Relaxed crystal structures

Li2RhSi (F-43m), relaxed in r2SCAN:
{"group": "F-43m", "cell": {"a": 5.799}, "sites": [["Li", "4a", 0, 0, 0], ["Li", "4c", 0.25, 0.25, 0.25], ["Rh", "4b", 0.5, 0.5, 0.5], ["Si", "4d", 0.75, 0.75, 0.75]]}

Na2RhSb (F-43m), relaxed in r2SCAN:
{"group": "F-43m", "cell": {"a": 6.709}, "sites": [["Na", "4a", 0, 0, 0], ["Na", "4c", 0.25, 0.25, 0.25], ["Rh", "4b", 0.5, 0.5, 0.5], ["Sb", "4d", 0.75, 0.75, 0.75]]}

Li2RhSb (F-43m), relaxed in r2SCAN:
{"group": "F-43m", "cell": {"a": 6.226}, "sites": [["Li", "4a", 0, 0, 0], ["Li", "4c", 0.25, 0.25, 0.25], ["Rh", "4b", 0.5, 0.5, 0.5], ["Sb", "4d", 0.75, 0.75, 0.75]]}

LiSr2Rh (Fm-3m), relaxed in PBEsol:
{"group": "Fm-3m", "cell": {"a": 7.422}, "sites": [["Rh", "4a", 0, 0, 0], ["Li", "4b", 0.5, 0.5, 0.5], ["Sr", "8c", 0.25, 0.25, 0.25]]}

LiRhAl2 (Fm-3m), relaxed in PBEsol:
{"group": "Fm-3m", "cell": {"a": 5.981}, "sites": [["Rh", "4a", 0, 0, 0], ["Li", "4b", 0.5, 0.5, 0.5], ["Al", "8c", 0.25, 0.25, 0.25]]}

Sr2RhHg (Fm-3m), relaxed in PBEsol:
{"group": "Fm-3m", "cell": {"a": 7.443}, "sites": [["Rh", "4a", 0, 0, 0], ["Hg", "4b", 0.5, 0.5, 0.5], ["Sr", "8c", 0.25, 0.25, 0.25]]}

Mg2RhAl (F-43m), relaxed in r2SCAN:
{"group": "F-43m", "cell": {"a": 6.324}, "sites": [["Mg", "4a", 0, 0, 0], ["Mg", "4c", 0.25, 0.25, 0.25], ["Rh", "4b", 0.5, 0.5, 0.5], ["Al", "4d", 0.75, 0.75, 0.75]]}

Y2RhHg (Fm-3m), relaxed in PBEsol:
{"group": "Fm-3m", "cell": {"a": 7.049}, "sites": [["Rh", "4a", 0, 0, 0], ["Hg", "4b", 0.5, 0.5, 0.5], ["Y", "8c", 0.25, 0.25, 0.25]]}

Li2RhBi (F-43m), relaxed in PBEsol:
{"group": "F-43m", "cell": {"a": 6.355}, "sites": [["Li", "4a", 0, 0, 0], ["Li", "4c", 0.25, 0.25, 0.25], ["Rh", "4b", 0.5, 0.5, 0.5], ["Bi", "4d", 0.75, 0.75, 0.75]]}
